Relaxed crystal structures

FeCrO3 (R-3), relaxed in r2SCAN+U:
{"group": "R-3", "cell": {"a": 5.028, "c": 13.619}, "sites": [["Fe", "6c", 0, 0, 0.3591], ["Cr", "6c", 0, 0, 0.1541], ["O", "18f", 0.3077, 0.0064, 0.2481]]}

MgNiFeO4 (Imma), relaxed in r2SCAN+U:
{"group": "Imma", "cell": {"a": 5.84, "b": 5.812, "c": 8.633}, "sites": [["Mg", "4e", 0, 0.25, 0.1219], ["Ni", "4b", 0, 0, 0.5], ["Fe", "4d", 0.25, 0.25, 0.75], ["O", "8h", 0, 0.9801, 0.2545], ["O", "8i", 0.2776, 0.25, 0.9871]]}

MgMnFeO4 (Imma), relaxed in r2SCAN+U:
{"group": "Imma", "cell": {"a": 5.878, "b": 5.831, "c": 8.866}, "sites": [["Mg", "4e", 0, 0.25, 0.1219], ["Mn", "4b", 0, 0, 0.5], ["Fe", "4d", 0.25, 0.25, 0.75], ["O", "8h", 0, 0.9809, 0.2513], ["O", "8i", 0.278, 0.25, 0.9886]]}

MnFeO4 (Cmcm), relaxed in r2SCAN+U:
{"group": "Cmcm", "cell": {"a": 5.552, "b": 8.063, "c": 6.235}, "sites": [["Fe", "4a", 0, 0, 0], ["Mn", "4c", 0, 0.3611, 0.25], ["O", "8f", 0, 0.2406, 0.0362], ["O", "8g", 0.2604, 0.4766, 0.25]]}
